Relaxed structures: amorphous SiO2/HfO2 with an oxide layer of 75% Ti and 25% Nd

Each slab has the added oxide between SiO2 below and HfO2 above. Learned potentials melted, quenched and relaxed it. DFT then relaxed only its middle, for up to 12 steps.

A slab (Hf24Nd2O111Si24Ti6), relaxed in r2SCAN:
167
Lattice="10.5 0 0 0 10.5 0 0 0 29" pbc="T T F"
O 6.88 1.986 5.271
O 9.453 3.037 5.261
O 0.9 5.006 5.365
O 8.8 5.603 5.486
O 7.811 8.13 5.506
O 8.746 0.333 5.644
O 3.539 5.602 5.662
Si 8.409 1.913 5.847
O 6.226 5.941 5.764
O 4.389 0.881 5.924
Si 9.922 4.499 5.881
O 1.839 7.519 5.875
O 4.967 3.49 5.97
Si 2.026 5.938 6.128
Si 7.684 6.596 6.108
Si 5.539 1.998 6.194
O 10.185 8.838 6.194
O 2.057 10.131 6.176
Si 4.941 5.082 6.281
Si 8.664 9.329 6.255
Si 1.22 8.806 6.618
Si 3.386 0.126 6.965
O 8.416 2.32 7.418
O 10.035 4.465 7.51
O 5.978 1.661 7.74
O 1.813 5.718 7.729
O 7.998 6.759 7.722
O 3.985 9.291 7.651
O 8.048 9.364 7.775
O 4.933 5.23 7.884
O 3.024 1.074 8.209
O 1.264 8.725 8.239
O 1.68 3.224 8.307
Si 0.859 4.606 8.424
O 5.887 7.891 8.433
Si 7.259 2.281 8.534
Si 7.469 8.053 8.574
Si 4.512 8.521 8.952
Si 2.758 2.35 9.127
O 6.723 3.681 9.167
O 4.121 3.193 9.341
Si 5.212 4.381 9.268
O 10.253 0.006 9.683
O 7.727 1.189 9.667
O 3.501 7.525 9.69
Si 0.593 9.073 9.665
O 0.595 4.819 10.01
O 10.23 7.729 9.987
O 5.031 9.688 9.954
O 7.749 7.921 10.168
Si 9.236 1.123 10.336
O 9.612 2.721 10.319
O 2.179 1.877 10.554
O 5.104 5.196 10.681
O 8.841 5.491 10.808
Si 9.006 7.112 10.836
O 1.729 9.074 10.84
Si 9.895 4.225 10.934
Si 2.884 7.964 11.127
Nd 5.94 10.364 11.748
O 8.866 0.568 11.807
O 2.572 6.634 11.95
O 4.377 1.329 12.113
O 4.095 8.639 12.064
O 2.933 3.871 12.223
Ti 2.785 2.071 12.28
Hf 4.078 5.361 12.386
O 9.107 7.626 12.352
O 10.053 3.982 12.537
O 0.881 1.707 12.992
Ti 9.485 0.321 13.556
Si 0.006 2.899 13.671
Si 3.921 8.681 13.697
Si 8.383 7.912 13.761
O 8.113 9.535 13.85
O 6.992 7.087 13.855
O 2.489 9.38 13.902
O 5.136 4.765 14.06
O 5.118 9.7 14.122
O 4.178 7.154 14.208
O 9.241 2.003 14.371
O 3.458 2.41 14.372
O 0.211 9.966 14.414
O 0.817 3.625 14.853
O 9.38 7.332 14.901
Ti 5.783 6.543 15.114
O 6.18 1.672 15.276
Si 1.699 9.849 15.283
Ti 2.235 2.703 15.611
Hf 5.146 3.437 15.649
Hf 4.986 0.167 15.925
O 1.573 0.94 15.861
O 1.107 8.49 16.107
O 6.328 5.135 16.245
O 3.322 4.192 16.275
O 3.186 9.655 16.255
O 5.981 7.857 16.371
Ti 9.896 7.775 16.543
O 3.977 1.733 16.779
Nd 8.126 1.493 16.863
O 8.894 9.32 16.971
O 8.325 6.71 17.386
O 6.429 3.064 17.531
O 9.137 3.444 17.532
O 6.272 10.317 17.469
O 3.322 6.736 17.72
O 1.5 2.96 17.752
O 0.53 6.745 17.753
Hf 7.275 8.384 17.823
Hf 7.719 4.803 17.942
Hf 2.276 8.341 17.9
Hf 2.559 4.968 18.041
O 1.043 10.129 18.003
Hf 2.5 1.063 18.187
O 3.554 9.679 18.741
O 9.325 1.258 18.907
O 3.967 4.305 19.066
Hf 10.473 3.146 19.175
O 4.046 1.519 19.427
Hf 5.427 3.069 19.361
O 9.314 5.106 19.387
O 9.215 8.258 19.36
Hf 10.244 10.071 19.43
Hf 5.306 10.332 19.431
Ti 10.249 6.683 19.512
O 6.476 8.624 19.614
O 6.735 4.665 19.659
O 1.268 4.858 19.68
O 1.236 1.422 19.81
O 6.599 1.36 19.821
O 1.288 8.239 19.773
O 0.143 3.121 21.427
O 5.394 3.126 21.435
O 0.142 6.624 21.427
O 5.394 6.626 21.434
O 0.144 10.126 21.431
O 5.395 10.128 21.435
O 2.674 3.127 21.622
O 7.923 3.128 21.628
O 2.673 6.625 21.627
O 7.923 6.629 21.634
O 2.675 10.125 21.626
O 7.924 10.13 21.629
Hf 1.559 1.375 21.908
Hf 6.808 1.379 21.918
Hf 1.561 4.874 21.909
Hf 6.811 4.878 21.919
Hf 1.561 8.375 21.91
Hf 6.812 8.38 21.917
Hf 4.145 3.126 23.018
Hf 9.399 3.126 23.016
Hf 4.147 6.625 23.019
Hf 9.401 6.626 23.018
Hf 4.147 10.125 23.018
Hf 9.398 10.128 23.017
O 0.196 1.377 23.387
O 3.002 1.378 23.434
O 5.444 1.376 23.395
O 8.253 1.379 23.442
O 0.197 4.874 23.384
O 3.002 4.875 23.439
O 5.445 4.877 23.393
O 8.255 4.877 23.445
O 0.197 8.371 23.386
O 3.002 8.376 23.44
O 5.445 8.375 23.39
O 8.255 8.382 23.444

A slab (Hf24Nd2O111Si24Ti6), relaxed in r2SCAN:
167
Lattice="10.5 0 0 0 10.5 0 0 0 30" pbc="T T F"
O 8.882 0.385 5.483
O 0.942 1.291 5.576
O 3.593 0.827 5.71
O 0.524 9.231 5.705
O 6.196 0.616 5.795
O 0.556 6.672 5.937
Si 10.387 0.167 6.063
O 2.601 3.229 6.218
Si 7.65 1.052 6.329
Si 2.325 1.642 6.319
O 7.774 2.646 6.276
O 9.667 4.363 6.434
O 2.803 8.039 6.442
O 5.389 7.23 6.625
Si 1.197 8.036 6.558
Si 4.857 0.524 6.693
O 7.023 5.058 6.699
O 4.294 5.002 7.03
Si 0.125 5.529 7.003
Si 8.195 3.984 7.055
Si 5.708 5.776 7.286
Si 4.173 8.086 7.302
Si 2.924 4.26 7.433
O 4.696 9.592 7.395
O 10.269 0.291 7.673
O 1.544 5.079 7.663
O 7.701 0.554 7.88
O 2.305 1.253 7.922
O 4.858 1.587 7.951
O 9.619 6.216 8.097
O 0.794 8.129 8.155
O 8.791 8.791 8.577
Si 8.999 10.402 8.583
O 8.339 3.732 8.652
Si 3.509 1.893 8.829
O 3.242 3.494 8.838
O 3.883 7.493 8.796
Si 9.894 7.629 8.834
O 5.988 5.991 8.874
Si 4.981 6.891 9.783
O 9.185 0.523 10.067
O 3.621 1.153 10.217
Si 8.402 3.782 10.32
O 10.222 7.272 10.344
O 5.635 8.168 10.452
O 7.515 2.47 10.761
O 4.128 5.949 10.802
O 7.826 5.188 10.899
Si 8.046 0.975 11.143
O 6.912 10.338 11.144
O 9.802 3.624 11.251
Si 2.935 0.358 11.442
O 2.947 9.273 11.482
O 1.414 0.891 11.582
Nd 1.457 7.578 11.624
Si 6.484 8.843 11.649
O 7.72 7.776 11.757
O 4.768 3.634 12.032
Si 7.544 6.221 12.129
Si 4.6 5.249 12.192
O 10.453 9.194 12.306
O 8.759 1.084 12.611
O 6.018 5.876 12.607
Ti 0.132 0.314 12.738
O 3.886 0.988 12.669
Si 10.221 3.696 12.856
O 5.694 8.959 13.013
Si 4.488 2.462 13.123
O 0.7 4.955 13.214
O 3.434 5.706 13.221
O 0.494 2.386 13.487
O 8.426 6.003 13.462
O 5.901 1.922 13.823
O 8.811 3.629 13.777
O 1.46 7.504 14.029
O 3.361 3.052 14.077
O 1.257 10.304 14.306
Ti 7.756 2.137 14.352
Ti 2.096 5.592 14.445
Nd 4.9 10.174 14.613
Si 1.659 8.857 14.933
Hf 1.753 2.278 15.107
Ti 8.128 5.253 15.08
O 8.405 0.765 15.239
O 3.171 8.918 15.58
O 6.358 5.821 15.738
O 8.335 7.332 15.715
O 7.336 3.287 15.774
O 1.837 4.172 15.795
O 3.222 1.211 15.951
O 9.727 5.315 15.96
O 2.804 6.351 15.971
O 6.402 9.374 16.025
O 0.281 1.538 16.349
O 0.847 8.497 16.333
Si 7.466 8.402 16.62
Ti 9.44 0.545 16.875
Hf 10.015 7.038 16.864
Ti 5.94 5.933 17.43
O 8.822 9.016 17.385
O 4.859 4.242 17.517
Hf 2.803 8.035 17.474
Hf 2.936 4.914 17.555
O 8.125 1.492 17.779
Hf 6.616 2.903 17.752
Hf 3.344 1.338 17.915
O 4.25 6.735 17.926
O 6.877 7.607 17.934
O 5.259 1.507 18.016
O 7.368 4.842 18.033
O 1.42 6.543 17.996
O 2.167 3.021 18.085
O 2.469 10.013 18.096
O 10.181 0.17 18.603
O 9.472 6.545 18.721
O 9.754 3.134 19.108
Hf 8.344 8.253 19.584
Hf 8.641 4.79 19.679
O 2.641 4.934 19.727
Hf 8.848 1.36 19.756
O 7.241 2.995 19.838
O 2.569 8.203 19.778
Hf 1.27 10.12 19.835
O 2.696 1.322 19.92
Hf 1.165 3.13 19.927
Hf 1.049 6.678 20.021
O 7.545 10.086 20.003
O 10.436 8.452 20.102
O 7.379 6.531 20.171
O 0.131 4.944 20.46
O 0.257 1.344 20.63
O 4.68 10.073 21.148
O 4.665 3.082 21.159
O 4.662 6.584 21.164
O 8.109 4.671 21.648
Hf 3.726 1.329 21.741
O 8.086 1.399 21.683
O 2.201 3.147 21.745
Hf 3.693 4.838 21.682
Hf 3.695 8.322 21.703
O 8.089 8.333 21.674
O 2.192 10.008 21.738
O 2.181 6.597 21.76
Hf 6.607 3.078 22.018
Hf 6.606 6.582 22.017
Hf 6.607 10.079 22.021
O 5.717 1.329 22.643
O 5.718 4.83 22.636
O 5.716 8.329 22.644
O 10.192 3.07 22.674
O 10.191 6.575 22.677
O 10.191 10.073 22.686
Hf 9.129 1.327 23.39
Hf 9.13 4.828 23.378
Hf 9.129 8.328 23.386
O 2.769 1.325 23.563
Hf 1.442 3.075 23.61
O 2.771 4.829 23.562
Hf 1.444 6.576 23.613
O 2.773 8.328 23.574
Hf 1.444 10.073 23.616
O 7.915 3.077 23.737
O 7.913 6.572 23.733
O 7.912 10.073 23.743
O 0.403 1.328 24.459
O 0.404 4.823 24.45
O 0.402 8.322 24.458

A slab (Hf24Nd2O111Si24Ti6), relaxed in r2SCAN:
167
Lattice="10.5 0 0 0 10.5 0 0 0 29" pbc="T T F"
O 8.595 2.858 5.242
O 0.786 3.398 5.418
O 10.207 0.818 5.506
O 5.875 2.416 5.563
O 2.65 5.409 5.581
O 3.262 2.797 5.717
Si 10.053 2.413 5.844
O 3.583 8.041 5.79
O 1.741 9.798 5.782
O 4.184 0.282 6.002
Si 7.246 3.088 6.143
Si 2.167 3.931 6.122
Si 4.482 1.883 6.247
O 9.866 8.601 6.2
Si 0.245 10.005 6.316
O 7.181 4.684 6.426
O 5.073 6.066 6.354
Si 3.532 6.531 6.394
O 7.477 7.368 6.392
Si 3.209 9.513 6.378
Si 6.567 6.095 6.929
Si 8.673 8.107 7.224
O 10.048 2.59 7.454
O 7.49 2.323 7.552
O 4.572 2.184 7.837
O 2.063 4.099 7.756
O 2.935 6.519 7.915
O 0.291 10.341 7.907
O 3.147 9.309 7.98
O 8.343 9.506 8.019
Si 8.811 2.454 8.474
O 6.499 6.269 8.55
O 8.938 7.068 8.493
Si 2.335 5.307 8.827
Si 9.527 10.202 8.916
O 5.091 10.463 9.194
Si 4.938 1.572 9.294
O 9.019 1.138 9.393
Si 3.957 9.332 9.373
O 8.891 3.649 9.516
Si 7.735 6.726 9.555
O 4.587 7.869 9.576
O 3.738 5.164 9.721
O 6.321 2.027 10.018
O 1.197 5.537 9.973
O 9.78 9.255 10.136
O 3.728 2.02 10.296
Si 4.184 6.557 10.445
O 7.278 7.874 10.61
O 8.201 5.685 10.684
O 3.067 9.739 10.653
Si 8.613 4.183 11.004
O 2.878 7.029 11.276
Si 1.452 6.331 11.415
O 5.37 6.358 11.497
O 0.318 7.449 11.547
Si 6.684 2.027 11.617
Si 10.318 8.967 11.581
O 7.466 3.417 11.814
Si 3.768 2.214 11.908
O 9.885 4.173 12.004
Si 6.445 7.486 11.984
O 0.891 10.077 11.991
O 7.566 0.827 12.239
Si 2.519 9.991 12.154
O 5.284 2.004 12.42
O 3.297 3.675 12.372
O 6.022 8.978 12.481
O 2.833 1.065 12.62
O 9.13 8.958 12.695
O 1.443 5.632 12.893
O 2.9 9.022 13.326
O 6.899 6.789 13.389
Ti 7.148 10.012 13.454
Ti 10.433 4.712 13.623
Ti 2.906 4.224 14.07
Si 9.598 8.407 14.194
O 1.102 3.495 14.269
O 9.606 6.773 14.253
O 6.033 0.201 14.61
O 3.638 5.777 14.643
O 5.883 4.473 14.679
O 0.458 9.048 14.726
Ti 5.793 6.287 14.8
O 9.145 4.262 14.933
O 8.284 9.053 14.946
Nd 1.651 1.023 15.149
O 3.519 2.835 15.11
O 9.462 1.028 15.204
Nd 2.489 7.823 15.237
O 4.961 7.992 15.292
Hf 5.365 3.182 16.083
Hf 9.114 5.999 16.128
O 3.168 10.052 16.058
O 0.739 6.081 16.202
O 7.045 6.449 16.215
Hf 5.139 9.784 16.215
Hf 9.245 2.705 16.304
O 7.238 2.607 16.534
Ti 8.914 10.238 16.474
O 0.628 2.114 16.893
O 7.124 10.171 17.04
O 5.068 1.393 17.371
O 5.017 4.549 17.38
O 10.219 9.541 17.429
O 9.539 4.511 17.605
O 9.028 7.304 17.591
O 8.948 1.224 17.847
O 5.158 8.483 17.882
O 2.346 7.403 18.073
Hf 1.119 5.817 18.154
Hf 6.923 7.321 18.211
Ti 6.955 1.265 18.283
O 2.331 1.845 18.805
O 2.53 4.713 18.824
Hf 0.448 1.429 18.851
O 7.438 5.694 19.128
Hf 4.412 4.764 19.241
Hf 9.705 8.475 19.228
Hf 4.094 1.249 19.288
O 7.556 2.749 19.291
Hf 3.75 8.185 19.252
O 7.799 8.683 19.288
O 6.019 0.329 19.504
Hf 8.702 4.258 19.515
O 3.283 9.976 19.551
O 0.105 6.617 19.713
O 5.128 6.643 19.706
O 5.026 3.025 19.838
O 10.486 3.127 19.778
O 0.232 10.12 19.837
O 4.151 1.324 21.458
O 9.402 1.33 21.452
O 4.148 4.828 21.456
O 9.396 4.83 21.453
O 4.15 8.328 21.459
O 9.399 8.321 21.456
O 6.679 1.324 21.645
O 6.675 4.824 21.646
O 6.677 8.325 21.647
O 1.427 1.323 21.654
O 1.425 4.824 21.659
O 1.427 8.318 21.657
Hf 0.312 3.073 21.94
Hf 5.561 3.073 21.937
Hf 0.311 6.571 21.946
Hf 5.561 6.574 21.936
Hf 0.314 10.071 21.939
Hf 5.56 10.075 21.94
Hf 2.898 1.321 23.044
Hf 8.148 1.324 23.035
Hf 2.899 4.822 23.045
Hf 8.145 4.823 23.037
Hf 2.898 8.32 23.046
Hf 8.146 8.323 23.038
O 4.191 3.073 23.41
O 9.439 3.076 23.409
O 4.194 6.574 23.413
O 9.44 6.573 23.417
O 4.192 10.076 23.416
O 9.44 10.077 23.406
O 1.75 3.072 23.47
O 6.998 3.074 23.463
O 1.752 6.571 23.477
O 6.999 6.574 23.462
O 1.75 10.07 23.469
O 6.999 10.074 23.464

A slab (Hf24Nd2O111Si24Ti6), relaxed in r2SCAN:
167
Lattice="10.5 0 0 0 10.5 0 0 0 29" pbc="T T F"
O 2.804 2.815 5.293
O 8.186 3.61 5.274
O 5.684 2.677 5.44
O 4.209 0.537 5.504
O 9.304 6.249 5.531
O 0.268 4.088 5.614
O 7.726 0.898 5.658
O 0.856 7.983 5.715
Si 4.201 2.12 5.866
Si 7.235 2.443 5.949
Si 9.264 4.665 5.947
O 6.186 9.282 5.936
O 3.549 8.567 6.024
O 8.827 8.846 5.957
Si 1.425 3.113 6.185
Si 9.853 7.605 6.267
Si 4.667 9.713 6.325
Si 7.643 9.903 6.35
O 0.707 1.694 6.578
Si 2.077 8.446 6.699
O 1.689 9.894 7.304
O 4.124 2.274 7.472
O 8.797 4.752 7.502
O 7.365 2.613 7.571
O 1.978 3.761 7.57
Si 0.971 0.713 7.861
O 2.145 7.383 7.932
O 10.065 7.369 7.893
O 4.688 10.034 7.913
O 7.71 10.076 7.96
Si 2.926 2.761 8.439
Si 7.881 3.848 8.489
O 10.11 0.345 8.624
O 1.993 1.491 8.869
Si 0.854 7.152 8.896
O 6.684 4.767 9.132
Si 8.707 10.37 9.263
O 0.965 5.644 9.542
Si 4.769 9.672 9.511
O 8.738 3.583 9.776
O 2.932 3.696 9.768
O 0.837 8.34 9.98
O 5.54 8.317 9.95
O 3.269 9.436 10.13
O 5.541 0.438 10.218
O 8.667 9.116 10.217
O 8.658 1.153 10.332
Si 1.499 4.297 10.287
O 0.482 3.031 10.519
O 5.328 3.105 10.452
Si 6.019 4.58 10.616
Si 9.43 2.532 10.74
O 5.123 5.899 10.933
Si 2.004 8.885 10.969
Si 5.359 1.693 11.234
Si 5.621 7.421 11.329
O 3.882 1.428 11.843
O 1.907 4.768 11.811
O 1.413 10.171 11.789
O 6.98 4.38 11.931
O 10.138 6.451 11.932
O 7.078 7.339 11.955
O 2.17 7.657 12.019
Nd 8.92 8.34 12.22
O 9.015 2.753 12.296
O 6.49 1.838 12.402
O 4.701 8.154 12.473
Ti 2.547 0.735 12.761
Si 7.49 3.097 12.784
Ti 1.044 6.466 12.871
O 1.639 2.298 13.088
Si 2.149 3.824 13.163
O 3.664 4.015 13.631
O 3.395 10.04 13.843
O 1.085 4.764 14.031
Si 4.343 8.713 13.95
O 0.304 7.612 14.197
O 7.561 3.396 14.392
O 3.498 7.614 14.817
O 5.688 9.026 14.795
O 7.825 0.415 14.983
O 8.133 7.454 15.067
O 2.191 2.943 15.646
Hf 3.984 3.835 15.618
Ti 9.903 7.42 15.743
Ti 0.856 4.085 15.849
Hf 8.053 2.097 15.892
O 5.08 2.233 15.857
O 5.035 5.72 15.904
Hf 7.305 9.235 15.874
O 9.985 2.74 16.04
Si 3.695 6.685 16.13
O 2.563 5.535 16.19
O 10.056 5.593 16.177
O 9.478 9.16 16.33
Nd 7.268 5.606 16.443
O 6.966 3.216 17.277
O 6.465 7.97 17.425
O 6.409 0.071 17.516
O 3.749 7.641 17.498
O 8.846 0.915 17.646
O 0.773 7.538 17.624
O 3.934 3.645 17.737
O 8.808 7.005 17.701
O 0.976 0.553 17.816
Hf 5.1 1.976 17.846
O 1.049 4.06 17.77
O 3.944 0.242 17.901
O 9.139 4.131 18.13
Hf 10.441 9.359 18.092
Hf 10.367 2.314 18.185
Ti 10.266 5.731 18.28
Ti 5.124 9.169 18.256
O 6.703 5.582 18.855
Hf 2.489 7.393 19.219
Hf 7.656 0.425 19.27
Hf 2.461 0.523 19.3
Hf 7.582 3.818 19.311
Hf 2.628 4.021 19.253
Hf 7.592 7.364 19.264
O 6.47 2.066 19.444
O 1.24 5.777 19.45
O 1.439 9.191 19.506
O 1.361 2.295 19.554
O 6.462 9.178 19.615
O 9.047 9.242 19.56
O 3.839 2.149 19.725
O 3.723 5.727 19.75
O 3.929 9.009 19.718
O 9.051 2.152 19.789
O 9.116 5.899 19.828
O 2.673 0.447 21.395
O 7.924 0.44 21.396
O 2.669 3.936 21.392
O 7.92 3.944 21.395
O 2.675 7.442 21.391
O 7.923 7.44 21.396
O 5.202 0.441 21.586
O 10.45 0.44 21.593
O 5.198 3.939 21.589
O 10.448 3.942 21.591
O 5.201 7.442 21.592
O 10.45 7.44 21.585
Hf 4.083 2.189 21.879
Hf 9.336 2.19 21.879
Hf 4.087 5.69 21.875
Hf 9.334 5.691 21.879
Hf 4.088 9.192 21.877
Hf 9.336 9.19 21.88
Hf 1.422 0.44 22.98
Hf 6.671 0.44 22.979
Hf 1.421 3.939 22.978
Hf 6.669 3.939 22.979
Hf 1.422 7.439 22.974
Hf 6.673 7.44 22.982
O 2.716 5.689 23.345
O 2.716 9.192 23.346
O 0.273 2.191 23.407
O 2.715 2.192 23.355
O 5.522 2.19 23.405
O 7.963 2.193 23.35
O 0.275 5.693 23.404
O 5.524 5.69 23.404
O 7.966 5.692 23.354
O 0.275 9.188 23.405
O 5.525 9.194 23.407
O 7.966 9.19 23.352

A slab (Hf24Nd2O111Si24Ti6), relaxed in r2SCAN:
167
Lattice="10.5 0 0 0 10.5 0 0 0 29" pbc="T T F"
O 7.322 1.73 5.223
O 6.641 9.567 5.303
O 9.236 10.458 5.332
O 0.609 8.67 5.448
O 7.77 4.581 5.541
O 7.495 7.1 5.489
O 1.306 0.767 5.692
Si 7.697 0.242 5.776
O 10.034 6.24 5.755
O 2.22 6.694 5.949
O 4.83 7.526 5.891
Si 6.352 8.117 6.035
Si 0.179 10.134 5.987
Si 7.357 3.101 6.13
Si 8.454 5.959 6.131
O 3.028 2.708 6.162
Si 0.727 7.261 6.249
O 4.219 4.967 6.251
Si 3.73 6.478 6.516
O 5.844 3.1 6.747
Si 1.938 1.7 6.864
Si 4.263 3.494 6.918
O 8.655 2.882 7.059
O 7.672 0.173 7.41
O 6.643 8.289 7.618
O 0.143 10.117 7.617
O 0.671 2.4 7.665
O 8.443 6.073 7.765
O 0.541 7.594 7.849
O 2.887 0.908 7.95
O 3.634 6.554 8.113
Si 9.725 2.888 8.246
Si 7.491 9.409 8.419
O 3.903 3.24 8.511
Si 0.024 8.908 8.697
O 10.012 4.357 8.881
O 8.942 8.863 9.006
O 4.126 9.012 8.997
Si 3.672 1.764 9.087
O 5.091 1.011 9.192
Si 8.871 5.448 9.159
Si 3.032 7.842 9.285
O 9.188 1.905 9.442
O 1.519 8.717 9.568
O 7.467 4.811 9.679
O 6.618 9.62 9.778
Si 5.058 10.034 9.847
O 9.495 6.358 10.336
O 2.956 1.763 10.534
O 3.351 7.282 10.785
O 5.826 6.551 10.901
Si 9.095 1.478 10.991
Si 6.683 5.208 11.024
O 8.864 10.384 11.233
O 4.381 10.215 11.318
O 0.011 1.843 11.71
O 5.985 3.973 11.731
Si 3.377 0.884 11.848
O 7.927 2.177 11.845
Si 4.55 6.974 11.841
Si 9.361 6.22 11.959
O 7.918 5.385 12.172
O 9.08 7.76 12.375
O 2.005 0.343 12.543
O 10.49 5.354 12.691
O 4.174 5.709 12.76
Ti 8.693 9.454 12.784
O 5.029 8.127 12.861
Si 0.625 1.06 12.985
O 4.111 1.774 12.956
Ti 7.334 3.464 12.956
O 10.121 10.393 13.609
O 7.09 9.56 13.659
O 2.55 4.026 13.816
O 8.816 3.716 14.095
Ti 0.253 4.08 14.082
Si 3.262 5.483 14.073
O 0.731 2.098 14.232
Si 5.879 8.513 14.209
Ti 4.146 2.934 14.338
O 6.104 3.134 14.298
O 2.345 6.748 14.29
O 6.815 7.258 14.706
O 9.946 7.5 14.819
O 4.205 5.053 15.373
O 4.877 8.951 15.4
O 0.547 4.969 15.505
Ti 8.395 7.302 15.658
O 3.748 2.058 15.75
Hf 1.176 7.122 15.826
Nd 0.315 0.38 16.034
O 1.833 8.978 16.069
Nd 7.408 3.56 16.207
O 8.566 5.682 16.501
O 9.072 1.966 16.641
O 8.681 8.806 16.653
O 2.772 6.777 17.136
Hf 3.711 8.803 17.122
Ti 4.229 5.451 17.294
O 2.057 0.764 17.486
O 5.917 4.908 17.585
O 5.852 2.431 17.652
Hf 3.849 1.863 17.817
O 0.212 7.129 17.876
O 5.025 7.356 17.878
O 3.377 3.912 17.988
O 4.692 10.45 17.992
O 0.281 3.735 18.213
O 10.137 0.097 18.279
Hf 9.543 5.403 18.317
Hf 9.302 2.104 18.608
O 8.178 3.917 18.636
Hf 9.208 8.69 18.574
O 8.229 6.846 19.019
O 2.5 8.94 18.975
O 7.458 9.251 19.16
Hf 1.421 0.233 19.419
Hf 6.282 3.58 19.35
Hf 6.116 0.207 19.52
O 7.636 1.599 19.502
Hf 6.271 7.289 19.494
O 2.629 1.939 19.565
Hf 1.763 3.807 19.597
Hf 1.585 7.198 19.566
O 2.675 5.599 19.734
O 5.126 1.995 20.02
O 5.579 5.433 20.036
O 0.113 5.556 20.042
O 0.165 1.897 20.076
O 0.135 8.844 20.051
O 5.217 8.918 20.121
O 1.278 0.199 21.681
O 6.527 0.199 21.671
O 1.277 3.697 21.678
O 6.525 3.702 21.671
O 1.279 7.203 21.677
O 6.527 7.198 21.669
O 4 0.203 21.864
O 9.252 0.2 21.871
O 3.996 3.7 21.863
O 9.251 3.701 21.871
O 4.001 7.2 21.871
O 9.249 7.203 21.866
Hf 5.116 1.952 22.15
Hf 10.368 1.951 22.163
Hf 5.113 5.449 22.153
Hf 10.364 5.453 22.156
Hf 5.116 8.952 22.151
Hf 10.368 8.95 22.162
Hf 2.534 0.199 23.262
Hf 7.78 0.199 23.257
Hf 2.53 3.699 23.261
Hf 7.777 3.7 23.257
Hf 2.53 7.2 23.261
Hf 7.777 7.2 23.256
O 1.235 1.951 23.639
O 6.484 1.953 23.624
O 1.232 5.454 23.629
O 6.48 5.451 23.628
O 1.238 8.949 23.636
O 6.484 8.951 23.625
O 8.925 1.95 23.684
O 3.679 1.95 23.68
O 3.674 5.446 23.681
O 8.922 5.453 23.68
O 8.926 8.948 23.684
O 3.68 8.953 23.68
